Relaxed structures from a DFT study of the aqueous oxidation of the Ge-Ge bond of GeF3-GeH3 (a cluster model of germanium) by HO2⁻; 3 further explicit waters, multistep oxidation

They can include metastable forms and fragments. Learned potentials proposed many of the starting structures.

The reactants' complex (3 F, 2 Ge, 10 H and 5 O atoms, charge -1, singlet), relaxed in B3LYP-D4 in a continuum of water:
20
pbc="F F F"
F 1.075 0.477 -2.65
Ge 1.701 0.937 -1.061
F 3.382 1.291 -1.494
F 1.936 -0.691 -0.365
Ge 0.525 2.638 0.284
O -1.819 -0.82 1.445
O -1.862 -2.288 1.366
O 0.599 -0.434 2.329
O -0.332 -2.42 -1.042
O -1.992 -0.234 -1.063
H -0.852 2.035 0.543
H 1.417 2.78 1.516
H 0.526 3.854 -0.642
H -1.286 -2.479 0.591
H 1.172 -0.642 1.576
H -0.345 -0.567 1.973
H -0.87 -1.612 -1.233
H 0.542 -2.064 -0.813
H -1.951 -0.384 -0.048
H -1.567 0.623 -1.212

The products' complex (3 F, 2 Ge, 10 H and 5 O atoms, charge -1, singlet), relaxed in B3LYP-D4 in a continuum of water:
20
pbc="F F F"
F 0.111 -2.073 -0.19
Ge -0.815 -0.8 -1.147
F -1.922 -2.099 -1.667
F -1.768 0.358 -2.229
Ge -2.437 1.456 0.465
O 2.785 0.529 -0.578
O -1.216 0.094 0.336
O 0.688 -0.487 -2.084
O 1.295 -1.849 2.313
O 1.146 0.892 1.659
H -3.784 0.944 -0.061
H -1.906 2.661 -0.323
H -2.462 1.721 1.978
H 0.864 -2.07 1.464
H 3.417 -0.19 -0.427
H 0.507 0.161 -2.786
H 1.338 -0.868 2.266
H 2.08 0.131 -1.141
H 0.29 0.66 1.235
H 1.789 0.828 0.916

An intermediate (3 F, 2 Ge, 10 H and 5 O atoms, charge -1, singlet), relaxed in B3LYP-D4 in a continuum of water:
20
pbc="F F F"
F 1.169 1.219 1.574
Ge 1.534 -0.601 0.933
F 1.914 -2.394 0.55
F 2.602 -0.741 2.375
Ge 2.245 0.328 -1.201
O -1.943 1.137 1.374
O -1.172 2.357 1.413
O -1.317 -1.869 -1.033
O -2.273 0.683 -1.233
O -0.159 -1.085 1.349
H 1.035 1.079 -1.779
H 3.401 1.309 -0.948
H 2.687 -0.796 -2.151
H -0.243 2.004 1.47
H -0.581 -2.052 -1.637
H -1.963 -0.259 -1.272
H -3.198 0.66 -1.521
H -2.119 1.015 0.395
H -0.733 -0.303 1.507
H -0.886 -1.691 -0.161

An intermediate (3 F, 2 Ge, 10 H and 5 O atoms, charge -1, singlet), relaxed in B3LYP-D4 in a continuum of water:
20
pbc="F F F"
F -1.62 -1.182 -2.36
Ge -3.388 -1.238 -1.713
F -3.319 0.567 -1.176
F -2.804 -1.827 -0.02
Ge 2.912 0.75 1.215
O 1.522 -1.568 1.166
O 2.149 -0.64 0.243
O -0.905 -0.552 1.467
O -1.072 1.732 -0.095
O 0.585 0.338 -1.825
H 3.504 1.607 0.091
H 1.77 1.422 1.985
H 3.958 0.106 2.133
H -0.414 1.371 -0.735
H 0.589 -1.197 1.254
H -1.575 -1.07 0.972
H -1.928 1.432 -0.466
H -0.917 0.327 1.014
H -0.156 -0.272 -2.026
H 1.109 -0.106 -1.122

An intermediate (3 F, 2 Ge, 10 H and 5 O atoms, charge -1, singlet), relaxed in B3LYP-D4 in a continuum of water:
20
pbc="F F F"
F 0.759 -1.966 -1.17
Ge 1.669 -0.695 -0.037
F 3.138 -1.704 -0.307
F 2.754 0.535 0.857
Ge 0.209 -1.085 1.876
O 1.725 1.797 -1.359
O 1.354 0.409 -1.493
O -2.318 0.831 -0.127
O -1.751 -1.284 -1.764
O -0.217 2.49 0.355
H -0.087 0.271 2.537
H -1.087 -1.768 1.418
H 0.974 -1.99 2.858
H -2.594 0.428 0.71
H -0.974 1.873 0.181
H -2.103 0.065 -0.718
H -0.817 -1.552 -1.591
H -1.768 -1.012 -2.694
H 0.123 2.214 1.22
H 1.01 2.143 -0.752

An intermediate (3 F, 2 Ge, 10 H and 5 O atoms, charge -1, singlet), relaxed in B3LYP-D4 in a continuum of water:
20
pbc="F F F"
F -2.538 2.042 0.286
Ge -1.311 0.884 -0.462
F -2.161 0.945 -2.128
F -0.295 2.286 -1.068
Ge -2.308 -1.275 0.173
O -0.063 1.027 1.045
O -0.124 -0.149 1.879
O 1.919 -1.237 0.346
O 2.599 1.368 0.736
O 0.279 -0.312 -1.603
H -3.024 -1.19 1.536
H -1.284 -2.425 0.209
H -3.373 -1.634 -0.891
H 0.572 -0.722 1.479
H 2.456 -0.416 0.461
H 2.533 -1.987 0.353
H 2.788 1.855 -0.08
H 1.607 1.368 0.813
H 0.909 -0.734 -0.964
H 0.819 0.307 -2.121

An intermediate (3 F, 2 Ge, 10 H and 5 O atoms, charge -1, singlet), relaxed in B3LYP-D4 in a continuum of water:
20
pbc="F F F"
F -0.885 2.543 0.996
Ge -0.921 0.786 1.317
F 0.782 0.231 1.508
F -0.972 1.14 3.132
Ge -2.857 -0.698 1.167
O 2.6 -0.687 -1.397
O 2.948 -0.812 0.023
O 0.244 -1.695 -1.518
O 1.656 1.696 -1.583
O -0.588 0.656 -0.716
H -3.188 -1.171 2.587
H -3.99 0.143 0.564
H -2.455 -1.852 0.243
H 2.166 -0.446 0.483
H 1.222 -1.367 -1.481
H 0.169 -2.38 -0.836
H 2.112 2.259 -0.939
H 2.112 0.774 -1.522
H -0.382 -0.294 -1.004
H 0.226 1.174 -1.024

An intermediate (3 F, 2 Ge, 10 H and 5 O atoms, charge -1, singlet), relaxed in B3LYP-D4 in a continuum of water:
20
pbc="F F F"
F 1.013 2.161 -2.816
Ge 0.61 1.377 -1.2
F 2.197 1.882 -0.538
F -0.525 2.717 -0.832
Ge 0.114 -0.904 -1.956
O 0.163 0.852 0.806
O 0.512 -0.558 0.95
O -2.446 0.752 1.219
O 3.166 -0.424 1.026
O -1.693 -1.834 1.612
H -1.2 -1.362 -1.321
H 1.301 -1.823 -1.655
H -0.055 -0.751 -3.481
H -1.634 -2.067 2.55
H 3.301 0.377 0.495
H -2.933 0.854 0.387
H 2.168 -0.514 1.031
H -0.837 0.885 0.948
H -2.414 -0.223 1.386
H -0.81 -1.397 1.389
